Relaxed surfaces of ScInSn2Co2Ni2 (P-4m2)

Miller indices refer to the conventional cell with roughly a = 4.4 Å, c = 6.2 Å. A slab's termination, or an adsorbate's site, needn't be the most stable one. Unless it was free, the lattice is the bulk crystal's, which may come from another functional.

A (112) slab with H added as an adsorbate (16 Co, 1 H, 8 In, 16 Ni, 8 Sc and 16 Sn atoms, net moment 0.3 μB), relaxed in r2SCAN with the first 32 atoms held:
65
Lattice="6.2264 0 0 0 17.7565 0 0 0 21.5746" pbc="T T F"
In 3.141 2.279 5.826
In 3.141 11.157 5.826
Sn 6.173 2.31 6.133
Sn 0.02 6.697 6.08
Sc 3.128 6.743 6.145
Sn 6.173 11.188 6.133
Sn 0.02 15.575 6.08
Sc 3.128 15.621 6.145
Co 1.451 0.128 6.336
Co 1.515 4.421 6.277
Co 1.451 9.006 6.336
Co 1.515 13.299 6.277
Ni 4.756 0.082 6.437
Ni 4.707 4.506 6.401
Ni 4.756 8.96 6.437
Ni 4.707 13.385 6.401
Co 4.647 6.748 8.322
Co 4.647 15.626 8.322
Sn 3.099 0.146 8.395
Co 4.716 2.272 8.44
Sn 3.097 4.453 8.386
Sc 6.226 4.518 8.435
Ni 1.605 6.736 8.351
Sn 3.099 9.024 8.395
Co 4.716 11.151 8.44
Sn 3.097 13.331 8.386
Sc 6.226 13.396 8.435
Ni 1.605 15.614 8.351
In 0.018 0.056 8.536
Ni 1.513 2.292 8.474
In 0.018 8.934 8.536
Ni 1.513 11.17 8.474
In 3.131 6.788 10.524
In 3.133 15.652 10.519
Sc 3.115 2.326 10.639
Ni 4.624 4.548 10.597
Co 1.609 4.568 10.635
Sn 6.207 11.256 10.64
Ni 4.634 13.416 10.635
Co 1.543 0.098 10.75
Ni 4.714 0.108 10.724
Sn 6.211 2.391 10.679
Sn 6.215 6.689 10.673
Ni 4.711 8.983 10.731
Sc 3.108 11.205 10.69
Co 1.586 13.435 10.678
Sn 6.215 15.596 10.666
Co 1.539 8.977 10.754
Ni 1.668 6.746 12.631
Ni 1.703 15.674 12.63
Ni 1.574 2.344 12.673
Co 4.541 6.699 12.72
Co 4.508 15.637 12.729
Co 4.646 2.429 12.793
Ni 1.405 11.283 12.751
Sc 0.011 0.104 12.922
Sn 3.06 4.517 12.943
Sc 0.005 8.894 12.919
Co 4.754 11.309 12.88
Sn 3.132 0.188 12.999
Sn 3.126 9.044 12.984
Sn 3.076 13.375 12.961
In 0.029 13.634 13.193
In 0.031 4.58 13.258
H 0.075 10.842 13.668

A (112) slab with H added as an adsorbate (16 Co, 1 H, 8 In, 16 Ni, 8 Sc and 16 Sn atoms, net moment 0.2 μB), relaxed in r2SCAN with the first 32 atoms held:
65
Lattice="6.2264 0 0 0 17.7565 0 0 0 21.5746" pbc="T T F"
In 3.141 2.279 5.826
In 3.141 11.157 5.826
Sn 6.173 2.31 6.133
Sn 0.02 6.697 6.08
Sc 3.128 6.743 6.145
Sn 6.173 11.188 6.133
Sn 0.02 15.575 6.08
Sc 3.128 15.621 6.145
Co 1.451 0.128 6.336
Co 1.515 4.421 6.277
Co 1.451 9.006 6.336
Co 1.515 13.299 6.277
Ni 4.756 0.082 6.437
Ni 4.707 4.506 6.401
Ni 4.756 8.96 6.437
Ni 4.707 13.385 6.401
Co 4.647 6.748 8.322
Co 4.647 15.626 8.322
Sn 3.099 0.146 8.395
Co 4.716 2.272 8.44
Sn 3.097 4.453 8.386
Sc 6.226 4.518 8.435
Ni 1.605 6.736 8.351
Sn 3.099 9.024 8.395
Co 4.716 11.151 8.44
Sn 3.097 13.331 8.386
Sc 6.226 13.396 8.435
Ni 1.605 15.614 8.351
In 0.018 0.056 8.536
Ni 1.513 2.292 8.474
In 0.018 8.934 8.536
Ni 1.513 11.17 8.474
In 3.137 6.784 10.526
In 3.119 15.663 10.533
Ni 4.631 4.546 10.614
Co 1.613 4.568 10.647
Sc 3.116 11.202 10.637
Co 1.6 13.444 10.641
Ni 4.625 13.43 10.596
Co 1.523 0.092 10.735
Ni 4.707 0.112 10.736
Sc 3.123 2.322 10.656
Sn 6.212 2.386 10.675
Sn 6.221 6.703 10.67
Co 1.542 8.973 10.749
Ni 4.724 8.986 10.724
Sn 6.212 11.266 10.683
Sn 6.207 15.581 10.681
Ni 1.681 6.761 12.632
Ni 1.632 15.596 12.641
Ni 1.612 2.351 12.652
Co 4.544 6.735 12.725
Ni 1.592 11.212 12.671
Co 4.545 15.599 12.731
Co 4.641 11.298 12.798
Co 4.775 2.41 12.869
Sn 3.112 4.503 12.941
Sc 0.019 8.975 12.924
Sn 3.07 13.398 12.939
Sn 3.098 0.135 12.953
Sc 6.203 0.11 12.961
Sn 3.14 9.039 12.992
In 0.059 4.647 13.212
In 0.027 13.443 13.256
H 5.329 1.573 14.102

A (112) slab with S added as an adsorbate (16 Co, 8 In, 16 Ni, 1 S, 8 Sc and 16 Sn atoms, net moment 0.2 μB), relaxed in r2SCAN with the first 32 atoms held:
65
Lattice="6.2264 0 0 0 17.7565 0 0 0 21.5746" pbc="T T F"
In 3.141 2.279 5.826
In 3.141 11.157 5.826
Sn 6.173 2.31 6.133
Sn 0.02 6.697 6.08
Sc 3.128 6.743 6.145
Sn 6.173 11.188 6.133
Sn 0.02 15.575 6.08
Sc 3.128 15.621 6.145
Co 1.451 0.128 6.336
Co 1.515 4.421 6.277
Co 1.451 9.006 6.336
Co 1.515 13.299 6.277
Ni 4.756 0.082 6.437
Ni 4.707 4.506 6.401
Ni 4.756 8.96 6.437
Ni 4.707 13.385 6.401
Co 4.647 6.748 8.322
Co 4.647 15.626 8.322
Sn 3.099 0.146 8.395
Co 4.716 2.272 8.44
Sn 3.097 4.453 8.386
Sc 6.226 4.518 8.435
Ni 1.605 6.736 8.351
Sn 3.099 9.024 8.395
Co 4.716 11.151 8.44
Sn 3.097 13.331 8.386
Sc 6.226 13.396 8.435
Ni 1.605 15.614 8.351
In 0.018 0.056 8.536
Ni 1.513 2.292 8.474
In 0.018 8.934 8.536
Ni 1.513 11.17 8.474
In 3.128 6.772 10.541
In 3.132 15.671 10.534
Sc 3.12 2.321 10.607
Ni 4.672 4.54 10.636
Sc 3.113 11.221 10.631
Ni 4.626 13.44 10.596
Co 1.603 13.458 10.63
Ni 4.72 0.107 10.738
Sn 6.217 2.367 10.671
Co 1.575 4.57 10.692
Sn 6.218 6.711 10.716
Ni 4.717 8.982 10.739
Sn 6.208 11.269 10.68
Sn 6.216 15.581 10.665
Co 1.532 0.098 10.754
Co 1.531 8.974 10.76
Ni 1.637 15.655 12.636
Ni 1.644 2.292 12.653
Co 4.572 2.34 12.739
Ni 1.564 11.288 12.671
Co 4.582 15.606 12.725
Ni 1.815 6.828 12.752
Co 4.395 6.866 12.813
Co 4.657 11.368 12.786
Sc 0.009 0.087 12.941
Sn 3.111 4.498 12.935
Sn 3.066 13.44 12.932
Sn 3.131 0.112 13.013
Sc 6.211 8.959 13.007
Sn 3.114 9.19 12.968
In 0.042 13.492 13.27
In 0.037 4.226 13.432
S 0.035 6.735 14.181

A (112) slab (16 Co, 8 In, 16 Ni, 8 Sc and 16 Sn atoms), relaxed in r2SCAN with the first 32 atoms held:
64
Lattice="6.2264 0 0 0 17.7565 0 0 0 21.5746" pbc="T T F"
In 3.141 2.279 5.826
In 3.141 11.157 5.826
Sn 6.173 2.31 6.133
Sn 0.02 6.697 6.08
Sc 3.128 6.743 6.145
Sn 6.173 11.188 6.133
Sn 0.02 15.575 6.08
Sc 3.128 15.621 6.145
Co 1.451 0.128 6.336
Co 1.515 4.421 6.277
Co 1.451 9.006 6.336
Co 1.515 13.299 6.277
Ni 4.756 0.082 6.437
Ni 4.707 4.506 6.401
Ni 4.756 8.96 6.437
Ni 4.707 13.385 6.401
Co 4.647 6.748 8.322
Co 4.647 15.626 8.322
Sn 3.099 0.146 8.395
Co 4.716 2.272 8.44
Sn 3.097 4.453 8.386
Sc 6.226 4.518 8.435
Ni 1.605 6.736 8.351
Sn 3.099 9.024 8.395
Co 4.716 11.151 8.44
Sn 3.097 13.331 8.386
Sc 6.226 13.396 8.435
Ni 1.605 15.614 8.351
In 0.018 0.056 8.536
Ni 1.513 2.292 8.474
In 0.018 8.934 8.536
Ni 1.513 11.17 8.474
In 3.131 6.79 10.534
In 3.131 15.668 10.535
Sc 3.114 2.325 10.638
Co 1.606 4.572 10.635
Ni 4.623 4.553 10.6
Sc 3.114 11.203 10.639
Co 1.606 13.449 10.635
Ni 4.623 13.431 10.599
Co 1.534 0.096 10.749
Ni 4.721 0.108 10.724
Sn 6.211 2.39 10.685
Sn 6.211 6.699 10.674
Ni 4.721 8.986 10.726
Sn 6.21 11.269 10.685
Sn 6.212 15.576 10.675
Co 1.533 8.974 10.75
Ni 1.644 6.766 12.633
Ni 1.643 15.643 12.634
Ni 1.593 2.345 12.672
Co 4.558 6.721 12.737
Ni 1.59 11.221 12.67
Co 4.561 15.6 12.736
Co 4.631 2.427 12.796
Co 4.632 11.304 12.798
Sc 0.013 0.107 12.924
Sn 3.061 4.537 12.944
Sc 0.013 8.985 12.926
Sn 3.063 13.414 12.942
Sn 3.132 0.153 12.988
Sn 3.132 9.032 12.989
In 0.028 4.576 13.25
In 0.031 13.453 13.254
